Relaxed structures: Fd-3m C(110) on F-43m GaSb(110)

3 cells of C(110) on 1 of GaSb(110), with [1-1-2] along [1-10]; the film is strained by −0.9% and −0.9% in the plane and +0.2% along its normal. The learned potential PET-MAD placed the film on the substrate, for up to three pairs of terminations. DFT then relaxed up to 6 Å on each side of the interface, with the rest of the substrate held and the rest of the film rigid, and the same atoms of each slab alone.

The strained slab of Fd-3m C(110) alone (C66H6), relaxed in r2SCAN+rVV10:
72
Lattice="4.3202 0 0 0 6.1097 0 0 0 26.88" pbc="T T F"
C 2.793 0.051 6.79
C 4.068 0.676 6.789
C 4.231 2.087 6.785
C 1.186 2.713 6.788
C 1.353 4.123 6.789
C 2.628 4.75 6.789
C 3.404 2.673 7.85
C 0.575 0.09 7.854
C 1.96 0.638 7.85
C 2.016 2.128 7.852
C 3.456 4.165 7.854
C 0.524 4.71 7.853
C 2.705 0.109 9.146
C 4.142 0.619 9.145
C 4.147 2.145 9.147
C 1.263 2.657 9.146
C 1.268 4.181 9.149
C 2.703 4.695 9.146
C 0.545 0.109 10.4
C 1.985 0.618 10.4
C 1.985 2.146 10.4
C 3.425 2.655 10.4
C 3.425 4.182 10.4
C 0.545 4.691 10.4
C 2.705 0.109 11.661
C 4.145 0.618 11.661
C 4.145 2.146 11.661
C 1.265 2.655 11.661
C 1.265 4.182 11.661
C 2.705 4.691 11.661
C 0.545 0.109 12.922
C 1.985 0.618 12.922
C 1.985 2.146 12.922
C 3.425 2.655 12.922
C 3.425 4.182 12.922
C 0.545 4.691 12.922
C 2.705 0.109 14.183
C 4.145 0.618 14.183
C 4.145 2.146 14.183
C 1.265 2.655 14.183
C 1.265 4.182 14.183
C 2.705 4.691 14.183
C 0.545 0.109 15.444
C 1.985 0.618 15.444
C 1.985 2.146 15.444
C 3.425 2.655 15.444
C 3.425 4.182 15.444
C 0.545 4.691 15.444
C 2.704 0.109 16.7
C 4.145 0.618 16.7
C 4.144 2.146 16.7
C 1.265 2.655 16.7
C 1.264 4.183 16.7
C 2.705 4.691 16.7
C 0.547 0.108 17.957
C 1.983 0.62 17.957
C 1.987 2.144 17.957
C 3.423 2.656 17.957
C 3.427 4.181 17.957
C 0.543 4.693 17.957
C 2.718 0.1 19.19
C 4.133 0.628 19.19
C 4.159 2.137 19.19
C 1.253 2.664 19.19
C 1.278 4.173 19.19
C 2.693 4.701 19.19
H 0.304 0.277 20.098
H 2.224 0.448 20.098
H 1.744 2.314 20.098
H 3.664 2.485 20.098
H 3.184 4.35 20.098
H 0.784 4.521 20.098
